Relaxed structures: P21/m ZrSe3(001) on Pbcn CaNb2O6(010)

4 cells of ZrSe3(001) on 1 of CaNb2O6(010), with [100] along [001]; the film is strained by −0.4% and −3.9% in the plane and +2.0% along its normal. The learned potential PET-MAD placed the film on the substrate, for up to three pairs of terminations. DFT then relaxed up to 6 Å on each side of the interface, with the rest of the substrate held and the rest of the film rigid, and the same atoms of each slab alone.

The interface (14 Ca, 28 Nb, 84 O, 72 Se and 24 Zr atoms), relaxed in r2SCAN+rVV10:
222
Lattice="5.2063 0 0 0 14.9812 0 0 0 61.44" pbc="T T F"
O 0.32 1.59 6.956
O 2.274 13.392 6.958
O 4.796 6.008 7.202
O 3.007 8.973 7.198
O 2.954 3.638 7.396
O 4.852 11.348 7.395
Nb 1.454 2.492 7.981
Ca 1.3 7.485 7.966
Nb 1.143 12.488 7.986
Ca 3.902 14.978 8.16
Nb 4.035 4.93 8.383
Nb 3.771 10.048 8.38
O 0.427 3.802 8.9
O 2.174 11.177 8.9
O 2.224 1.213 8.993
O 2.556 5.975 9.049
O 0.049 9.008 9.042
O 0.377 13.768 8.999
O 5.184 6.03 9.893
O 2.627 8.95 9.89
O 4.765 1.37 10.021
O 3.041 13.609 10.018
O 3.139 3.835 10.293
O 4.67 11.148 10.293
Nb 1.456 5.067 10.601
Nb 1.146 9.915 10.598
Ca 1.302 -0.001 10.803
Ca 3.904 7.488 11.119
Nb 4.148 2.488 11.275
Nb 3.663 12.495 11.274
O 0.608 3.67 11.632
O 1.998 11.311 11.63
O 2.091 6.205 11.817
O 0.514 8.775 11.814
O 2.679 1.481 11.983
O 5.131 13.501 11.984
O 0.059 1.481 12.76
O 2.544 13.5 12.76
O 4.716 6.162 12.912
O 3.093 8.819 12.912
O 3.25 3.636 13.162
O 4.56 11.345 13.162
Nb 1.562 2.472 13.445
Nb 1.041 12.509 13.445
Ca 1.302 7.491 13.658
Ca 3.905 0 13.952
Nb 4.165 5.018 14.165
Nb 3.644 9.963 14.165
O 0.647 3.854 14.448
O 1.956 11.127 14.448
O 2.113 1.329 14.697
O 0.49 13.652 14.697
O 2.663 6.01 14.849
O 5.147 8.972 14.849
O 0.059 6.01 15.629
O 2.544 8.972 15.629
O 4.716 1.329 15.78
O 3.093 13.652 15.78
O 3.25 3.854 16.03
O 4.56 11.127 16.03
Nb 1.562 5.018 16.313
Nb 1.041 9.963 16.313
Ca 1.302 0 16.526
Ca 3.905 7.491 16.82
Nb 4.165 2.472 17.033
Nb 3.644 12.509 17.033
O 0.647 3.636 17.316
O 1.956 11.345 17.316
O 2.113 6.162 17.566
O 0.49 8.819 17.566
O 2.663 1.481 17.718
O 5.147 13.5 17.718
O 0.059 1.481 18.497
O 2.544 13.5 18.497
O 4.716 6.162 18.649
O 3.093 8.819 18.649
O 3.25 3.636 18.898
O 4.56 11.345 18.898
Nb 1.562 2.472 19.181
Nb 1.041 12.509 19.181
Ca 1.302 7.491 19.395
Ca 3.905 0 19.688
Nb 4.165 5.018 19.901
Nb 3.644 9.963 19.901
O 0.647 3.854 20.184
O 1.956 11.127 20.184
O 2.113 1.329 20.434
O 0.49 13.652 20.434
O 2.663 6.01 20.586
O 5.147 8.972 20.586
O 0.08 6.009 21.363
O 2.527 8.974 21.365
O 4.688 1.281 21.546
O 3.125 13.699 21.555
O 3.193 3.811 21.711
O 4.616 11.171 21.719
Nb 1.549 4.993 22.068
Nb 1.058 9.992 22.068
Ca 1.299 14.979 22.212
Ca 3.91 7.495 22.516
Nb 4.043 2.417 22.761
Nb 3.763 12.561 22.77
O 0.516 3.655 23.045
O 2.084 11.332 23.047
O 2.193 6.09 23.332
O 0.428 8.892 23.335
O 2.529 1.479 23.436
O 0.072 13.502 23.451
O 5.109 1.522 24.334
O 4.845 6.285 24.304
O 2.988 8.698 24.319
O 2.7 13.458 24.345
O 3.035 3.68 24.438
O 4.774 11.298 24.455
Nb 1.413 2.566 24.944
Nb 1.186 12.42 24.956
Ca 1.308 7.494 25.192
Nb 4.058 5.019 25.313
Nb 3.759 9.962 25.341
Ca 3.91 0 25.505
O 0.384 3.915 25.898
O 2.213 11.061 25.899
O 2.167 1.514 26.154
O 0.442 13.47 26.176
O 2.924 5.939 26.326
O 4.889 9.045 26.366
Se 3.846 0.054 28.745
Se 1.667 7.603 28.746
Se 3.838 3.801 28.779
Se 3.844 11.287 28.778
Se 1.486 0.074 29.042
Se 1.484 3.821 29.017
Se 1.484 11.32 29.034
Se 4.015 7.533 29.056
Zr 2.74 1.95 30.529
Zr 2.737 5.688 30.528
Zr 2.75 9.435 30.533
Zr 2.745 13.165 30.534
Se 0.136 1.942 31.571
Se 0.137 5.686 31.573
Se 0.144 9.434 31.576
Se 0.139 13.177 31.573
Se 2.751 0.07 32.532
Se 2.75 3.814 32.536
Se 2.734 7.558 32.538
Se 2.752 11.306 32.543
Zr 0.141 0.07 33.568
Zr 0.141 3.815 33.568
Zr 0.141 7.56 33.568
Zr 0.141 11.305 33.568
Se 1.32 1.828 35.209
Se 4.189 2.055 35.246
Se 1.32 5.573 35.209
Se 4.189 5.8 35.246
Se 1.32 9.318 35.209
Se 4.189 9.546 35.246
Se 1.32 13.064 35.209
Se 4.189 13.291 35.246
Se 2.706 3.695 38.507
Se 2.706 7.44 38.507
Se 2.706 11.186 38.507
Se 2.706 14.931 38.507
Se 0.372 0.194 38.552
Se 0.372 3.939 38.552
Se 0.372 7.685 38.552
Se 0.372 11.43 38.552
Zr 1.555 1.947 40.194
Zr 1.555 5.692 40.194
Zr 1.555 9.438 40.194
Zr 1.555 13.183 40.194
Se 4.158 1.942 41.216
Se 4.158 5.688 41.216
Se 4.158 9.433 41.216
Se 4.158 13.178 41.216
Se 1.558 0.072 42.196
Se 1.558 3.818 42.196
Se 1.558 7.563 42.196
Se 1.558 11.308 42.196
Zr 4.162 0.07 43.222
Zr 4.162 3.815 43.222
Zr 4.162 7.56 43.222
Zr 4.162 11.305 43.222
Se 0.135 1.828 44.863
Se 3.003 2.055 44.899
Se 0.135 5.573 44.863
Se 3.003 5.8 44.899
Se 0.135 9.318 44.863
Se 3.003 9.546 44.899
Se 0.135 13.064 44.863
Se 3.003 13.291 44.899
Se 4.393 0.194 48.206
Se 1.52 3.695 48.16
Se 4.393 3.939 48.206
Se 1.52 7.44 48.16
Se 4.393 7.685 48.206
Se 1.52 11.186 48.16
Se 4.393 11.43 48.206
Se 1.52 14.931 48.16
Zr 0.369 1.947 49.847
Zr 0.369 5.692 49.847
Zr 0.369 9.438 49.847
Zr 0.369 13.183 49.847
Se 2.971 1.944 50.882
Se 2.971 5.689 50.882
Se 2.971 9.434 50.882
Se 2.971 13.18 50.882
Se 0.368 0.074 51.836
Se 0.368 3.819 51.836
Se 0.368 7.564 51.836
Se 0.368 11.31 51.836
Zr 2.971 0.072 52.887
Zr 2.971 3.817 52.887
Zr 2.971 7.563 52.887
Zr 2.971 11.308 52.887
Se 1.794 1.934 54.518
Se 4.144 1.954 54.519
Se 1.794 5.679 54.518
Se 4.144 5.699 54.519
Se 1.794 9.424 54.518
Se 4.144 9.445 54.519
Se 1.794 13.169 54.518
Se 4.144 13.19 54.519

The strained slab of P21/m ZrSe3(001) alone (72 Se and 24 Zr atoms), relaxed in r2SCAN+rVV10:
96
Lattice="5.2063 0 0 0 14.9812 0 0 0 40.32" pbc="T T F"
Se 1.569 0.078 7.356
Se 3.935 0.061 7.351
Se 1.569 3.823 7.356
Se 3.935 3.806 7.351
Se 1.569 7.568 7.356
Se 3.935 7.552 7.351
Se 1.569 11.313 7.356
Se 3.935 11.297 7.351
Zr 2.753 1.942 8.988
Zr 2.753 5.687 8.988
Zr 2.753 9.432 8.988
Zr 2.753 13.178 8.988
Se 0.15 1.942 10.025
Se 0.15 5.688 10.025
Se 0.15 9.433 10.025
Se 0.15 13.178 10.025
Se 2.754 0.069 10.991
Se 2.754 3.814 10.991
Se 2.754 7.56 10.991
Se 2.754 11.305 10.991
Zr 0.15 0.069 12.021
Zr 0.15 3.815 12.021
Zr 0.15 7.56 12.021
Zr 0.15 11.305 12.021
Se 1.329 1.828 13.662
Se 4.198 2.055 13.699
Se 1.329 5.573 13.662
Se 4.198 5.8 13.699
Se 1.329 9.318 13.662
Se 4.198 9.545 13.699
Se 1.329 13.063 13.662
Se 4.198 13.291 13.699
Se 0.381 0.194 17.005
Se 2.715 3.695 16.96
Se 0.381 3.939 17.005
Se 2.715 7.44 16.96
Se 0.381 7.684 17.005
Se 2.715 11.186 16.96
Se 0.381 11.43 17.005
Se 2.715 14.931 16.96
Zr 1.564 1.947 18.647
Zr 1.564 5.692 18.647
Zr 1.564 9.438 18.647
Zr 1.564 13.183 18.647
Se 4.167 1.942 19.669
Se 4.167 5.687 19.669
Se 4.167 9.433 19.669
Se 4.167 13.178 19.669
Se 1.567 0.072 20.649
Se 1.567 3.818 20.649
Se 1.567 7.563 20.649
Se 1.567 11.308 20.649
Zr 4.171 0.069 21.675
Zr 4.171 3.815 21.675
Zr 4.171 7.56 21.675
Zr 4.171 11.305 21.675
Se 0.143 1.828 23.316
Se 0.143 5.573 23.316
Se 0.143 9.318 23.316
Se 0.143 13.063 23.316
Se 3.012 2.055 23.352
Se 3.012 5.8 23.352
Se 3.012 9.545 23.352
Se 3.012 13.291 23.352
Se 1.529 3.695 26.613
Se 1.529 7.44 26.613
Se 1.529 11.186 26.613
Se 1.529 14.931 26.613
Se 4.402 0.194 26.659
Se 4.402 3.939 26.659
Se 4.402 7.684 26.659
Se 4.402 11.43 26.659
Zr 0.378 1.947 28.3
Zr 0.378 5.692 28.3
Zr 0.378 9.438 28.3
Zr 0.378 13.183 28.3
Se 2.98 1.944 29.335
Se 2.98 5.689 29.335
Se 2.98 9.434 29.335
Se 2.98 13.18 29.335
Se 0.377 0.074 30.289
Se 0.377 3.819 30.289
Se 0.377 7.564 30.289
Se 0.377 11.309 30.289
Zr 2.98 0.072 31.34
Zr 2.98 3.817 31.34
Zr 2.98 7.562 31.34
Zr 2.98 11.308 31.34
Se 1.803 1.933 32.971
Se 4.153 1.954 32.972
Se 1.803 5.679 32.971
Se 4.153 5.699 32.972
Se 1.803 9.424 32.971
Se 4.153 9.444 32.972
Se 1.803 13.169 32.971
Se 4.153 13.19 32.972
